Relaxed structures: In0.75Ga0.25As0.5P0.5/In0.75Ga0.25As on InP(001)

Each layer is strained to the substrate's lattice, and an alloy is one quasirandom cell.

A superlattice of the two layers (As36Ga11In37P12), relaxed in r2SCAN:
96
Lattice="8.3226 0 0 0 8.3226 0 0 0 35.814" pbc="T T T"
Ga 4.185 0.019 0.781
In 8.296 0.025 0.756
In 4.213 4.14 0.808
In 8.254 4.121 0.846
As 2.178 0.012 2.187
As 6.141 0.106 2.283
As 2.089 4.156 2.292
P 6.214 4.046 2.369
In 6.219 6.21 3.719
In 2.131 2.059 3.809
Ga 6.189 2.115 3.769
In 2.109 6.272 3.78
P 8.207 2.083 5.06
P 8.308 6.238 5.146
P 4.272 2.095 5.253
As 4.186 6.233 5.357
In 8.255 0.02 6.538
Ga 4.236 0.076 6.589
Ga 4.189 4.09 6.642
In 8.307 4.14 6.582
As 2.17 0.031 7.93
P 6.152 0.019 7.966
P 2.186 4.132 7.958
P 6.146 4.146 7.99
In 6.179 6.259 9.418
In 2.095 2.11 9.503
In 6.222 2.068 9.462
In 2.152 6.214 9.457
P 8.305 2.084 10.901
As 8.303 6.234 10.928
As 4.176 2.003 11.077
As 4.194 6.331 11.111
In 8.301 0.062 12.435
In 8.244 4.093 12.44
Ga 4.186 0.029 12.521
In 4.232 4.147 12.563
As 2.163 0.025 13.901
As 2.039 4.155 13.943
As 6.163 0.117 13.996
P 6.278 4.049 14.057
In 6.271 6.209 15.415
In 2.103 2.091 15.501
Ga 6.227 2.133 15.473
In 2.056 6.253 15.453
P 8.216 2.071 16.819
P 4.272 2.189 16.89
P 8.314 6.259 16.909
As 4.175 6.139 16.966
In 8.289 0.026 18.346
In 4.194 0.061 18.323
Ga 4.189 4.099 18.332
In 8.309 4.141 18.323
As 2.195 4.135 19.774
As 6.14 4.15 19.809
As 2.098 0.011 19.86
As 6.225 0.003 19.919
In 2.141 2.095 21.409
In 6.186 2.106 21.428
In 2.155 6.216 21.398
In 6.179 6.21 21.417
As 0.005 2.089 22.881
As 0 6.231 22.887
As 4.159 2.079 23.078
As 4.176 6.238 23.103
In 8.299 0.01 24.443
Ga 4.174 4.141 24.449
In 8.301 4.15 24.44
Ga 4.173 0.016 24.46
As 2.175 4.159 25.841
As 6.14 4.069 25.927
As 2.18 8.32 25.873
As 6.13 0.093 25.959
In 2.129 2.098 27.42
Ga 6.175 2.102 27.414
In 2.145 6.22 27.417
In 6.183 6.225 27.418
As 8.218 2.094 28.8
As 0.004 6.231 28.89
As 4.25 2.174 28.967
As 4.163 6.144 29.056
In 8.309 0.023 30.4
In 8.306 4.14 30.444
In 4.17 0.017 30.464
Ga 4.181 4.143 30.461
As 2.186 4.148 31.908
As 6.138 4.161 31.934
As 2.06 0.001 31.983
As 6.259 8.316 31.989
In 2.119 2.091 33.524
In 6.204 2.082 33.515
In 2.113 6.222 33.544
In 6.214 6.233 33.533
As 8.316 2.112 35.02
As 4.168 1.989 35.136
As 8.308 6.199 35.077
As 4.182 6.33 35.17
